Computed properties of LaW2Si2C (P4/mmm)

This crystal was built from LaMo2Si2C (P4/mmm; itself a constructed crystal) by replacing Mo by W.

Our DFT code relaxed the cell in r2SCAN, with our DFT code's soft PAW datasets, plane waves to 500 eV, Gaussian smearing of 0.1 eV. A copy was also relaxed with the hybrid HSE06 (our DFT code).

Computing times, on virtual CPUs of a shared AMD EPYC server
Method | k-points | One run
r2SCAN (our DFT code) | 8×8×6 | 31 s on 1 CPU
r2SCAN+SOC (our DFT code) | 8×8×6 | 2.5 min on 4 CPUs
OFR2 (VASP) | 8×8×6 | not given
HSE06 (our DFT code) | 7×7×5 | 42 s on 2 CPUs
One run is the wall time to compute the 6-atom cell from scratch, at fixed geometry with those k-points, plus any analysis of its bands, orbitals and charges, which differs between methods.

The formation energy's elemental references include diamond-cubic C. The plasma energy is the unscreened one, from the bands' slopes on the Fermi surface, which was sampled on a fine grid of its own, and not on the k-mesh. It is not the plasmon's energy, which is shifted by transitions between bands. Among metals that have been measured, Drude fits to optical data mostly come within 10% of such values for simple and noble metals. They are up to about 40% lower for transition metals and their compounds, and lower still for strongly correlated ones. The mean over directions is a root mean square. Spin-orbit coupling can matter with W: in tests on metals with 5d elements, it lowered the plasma energy by 5% typically and 17% at most. The resistivity is only the part that phonons cause in a perfect, ordered crystal, by the Boltzmann equation with harmonic phonons and no thermal expansion. In tests, half of 74 compounds measured 1.1 to 2 times r2SCAN's value, or 1.2 to 2.1 times PBEsol's, in part from their defects. A quarter measured more, carbides often several times as much, and a few about a third less than was computed. Spin-orbit coupling is left out, and can matter with W: in tests with Ta, W, Re, Ir and Pt, leaving it out put the resistivity 4 to 36% low. The mean over directions is the inverse of the mean conductivity, and is near a polycrystal's value. HSE06 tends to make a metal's bands too wide and its moments too large, so a GGA is often nearer to measurement.

Property | r2SCAN | HSE06
Formation energy (eV/atom) | −0.443 | −0.433
Volume per atom (Å³) | 16.37 | 16.19
Resistivity from phonons at 300 K (mean over directions), in μΩ cm | 38.0 | n/a
Drude plasma energy (mean over directions), in eV | 4.04 | n/a

It has no band gap in r2SCAN. It has none in HSE06 either.

At 0 K, r2SCAN finds no imaginary vibration in a supercell of 108 atoms.

data_LaW2Si2C
_symmetry_space_group_name_H-M 'P4/mmm'
_symmetry_Int_Tables_number 123
_cell_length_a 4.229
_cell_length_b 4.229
_cell_length_c 5.493
_cell_angle_alpha 90
_cell_angle_beta 90
_cell_angle_gamma 90
loop_
_atom_site_label
_atom_site_fract_x
_atom_site_fract_y
_atom_site_fract_z
C1 0 0 0.5
Si1 0.5 0.5 0.224
W1 0 0.5 0.5
La1 0 0 0